Relaxed point defects in YHfSb (P4/nmm)

Each is one defect in a periodic cell, named by the atoms that it adds and removes. Nearby atoms may have rearranged, and its site needn't be the most stable one. Unless it was free, the lattice is the bulk crystal's, which may come from another functional.

One Y vacancy (Hf16Sb16Y15), relaxed in r2SCAN:
47
Lattice="0 -8.5714 8.174 -8.5714 0 8.174 -17.1427 -17.1427 16.3481" pbc="T T T"
Y -1.068 -5.361 5.329
Y -5.346 -5.346 5.323
Y -5.361 -1.068 5.329
Sb -3.214 -3.214 6.024
Hf -5.359 -7.5 8.169
Hf -7.5 -5.359 8.169
Sb -9.641 -9.641 10.325
Sb -5.358 -9.641 10.325
Sb -9.641 -5.358 10.325
Y -7.5 -7.5 11.037
Y -13.932 -13.932 13.503
Y -9.653 -13.918 13.497
Y -13.918 -9.653 13.497
Y -9.639 -9.639 13.503
Sb -11.786 -11.786 14.198
Sb -7.5 -11.792 14.192
Sb -11.792 -7.5 14.192
Sb -7.5 -7.5 14.23
Hf -9.641 -16.071 16.343
Hf -16.071 -9.641 16.343
Hf -13.933 -16.071 16.361
Hf -16.071 -13.933 16.361
Hf -11.792 -13.931 16.351
Hf -13.931 -11.792 16.351
Hf -9.64 -11.779 16.351
Hf -11.779 -9.64 16.351
Sb -18.182 -18.182 18.501
Sb -13.961 -18.182 18.501
Sb -18.182 -13.961 18.501
Sb -13.961 -13.961 18.501
Y -11.768 -16.071 19.182
Y -16.071 -11.768 19.182
Y -11.786 -11.786 19.187
Y -18.225 -18.225 21.671
Sb -16.071 -20.35 22.366
Sb -20.35 -16.071 22.366
Sb -16.071 -16.071 22.365
Hf -18.209 -24.643 24.535
Hf -20.351 -22.502 24.525
Hf -22.502 -20.351 24.525
Hf -18.212 -20.363 24.525
Hf -24.643 -18.209 24.535
Hf -20.363 -18.212 24.525
Sb -22.501 -22.501 26.673
Y -20.375 -24.643 27.356
Y -24.643 -20.375 27.356
Y -20.357 -20.357 27.361

One Hf vacancy (Hf15Sb16Y16), relaxed in r2SCAN:
47
Lattice="0 -8.5714 8.174 -8.5714 0 8.174 -17.1427 -17.1427 16.3481" pbc="T T T"
Y -1.079 -5.351 5.314
Y -5.357 -5.336 5.326
Y -5.357 -1.039 5.317
Sb -3.218 -3.187 6.05
Hf -5.357 -7.5 8.174
Hf -1.067 -7.5 8.159
Hf -7.497 -5.36 8.174
Hf -3.217 -5.36 8.174
Sb -9.67 -9.639 10.298
Sb -5.357 -9.638 10.324
Sb -9.67 -5.361 10.298
Y -7.521 -7.5 11.022
Y -13.928 -13.961 13.491
Y -9.635 -13.922 13.488
Y -13.928 -9.664 13.5
Y -9.65 -9.649 13.488
Sb -11.79 -11.813 14.224
Sb -7.496 -11.759 14.224
Sb -11.79 -7.5 14.198
Sb -7.522 -7.5 14.175
Hf -9.648 -16.071 16.333
Hf -15.98 -14.02 16.348
Hf -11.877 -14.02 16.348
Hf -9.643 -11.786 16.348
Hf -16.069 -9.64 16.348
Hf -11.788 -9.64 16.348
Hf -13.928 -11.79 16.364
Sb -18.187 -18.21 18.472
Sb -13.928 -18.236 18.521
Sb -18.187 -13.932 18.472
Sb -13.928 -13.907 18.521
Y -16.039 -16.071 19.205
Y -11.818 -16.071 19.205
Y -16.078 -11.778 19.208
Y -11.779 -11.778 19.208
Y -18.207 -18.221 21.662
Sb -20.335 -16.071 22.349
Sb -16.067 -20.384 22.398
Sb -16.067 -16.071 22.372
Hf -22.5 -20.352 24.538
Hf -18.214 -20.357 24.522
Hf -24.551 -18.123 24.522
Hf -20.448 -18.123 24.522
Sb -22.5 -22.505 26.672
Y -20.336 -24.643 27.37
Y -24.649 -20.364 27.382
Y -20.35 -20.364 27.382

One Sb vacancy (Hf16Sb15Y16), relaxed in r2SCAN:
47
Lattice="0 -8.5714 8.174 -8.5714 0 8.174 -17.1427 -17.1427 16.3481" pbc="T T T"
Y -1.069 -5.359 5.313
Y -5.359 -1.069 5.313
Y -5.364 -5.364 5.356
Sb -3.214 -3.214 6.028
Hf -5.374 -7.5 8.133
Hf -7.5 -5.374 8.133
Hf -3.219 -5.365 8.174
Hf -5.365 -3.219 8.174
Sb -9.637 -9.637 10.311
Sb -5.363 -9.637 10.311
Sb -9.637 -5.363 10.311
Y -7.5 -7.5 11.015
Y -13.93 -13.93 13.487
Y -9.635 -13.936 13.53
Y -13.936 -9.635 13.53
Y -9.641 -9.641 13.487
Sb -11.786 -11.786 14.202
Sb -7.5 -11.773 14.193
Sb -11.773 -7.5 14.193
Sb -7.5 -7.5 14.196
Hf -9.626 -16.071 16.307
Hf -11.781 -13.936 16.348
Hf -13.936 -11.781 16.348
Hf -9.635 -11.79 16.348
Hf -16.071 -9.626 16.307
Hf -11.79 -9.635 16.348
Hf -13.937 -16.071 16.35
Hf -16.071 -13.937 16.35
Sb -18.21 -18.21 18.5
Sb -13.933 -18.21 18.5
Sb -18.21 -13.933 18.5
Sb -13.933 -13.933 18.5
Y -11.802 -16.071 19.208
Y -16.071 -11.802 19.208
Y -11.786 -11.786 19.2
Y -16.071 -16.071 19.285
Y -18.207 -18.207 21.704
Sb -16.071 -20.369 22.367
Sb -20.369 -16.071 22.367
Hf -18.206 -24.643 24.524
Hf -18.206 -20.352 24.522
Hf -24.643 -18.206 24.524
Hf -20.352 -18.206 24.522
Sb -22.505 -22.505 26.659
Y -20.341 -24.643 27.382
Y -20.357 -20.357 27.374
Y -24.643 -20.341 27.382
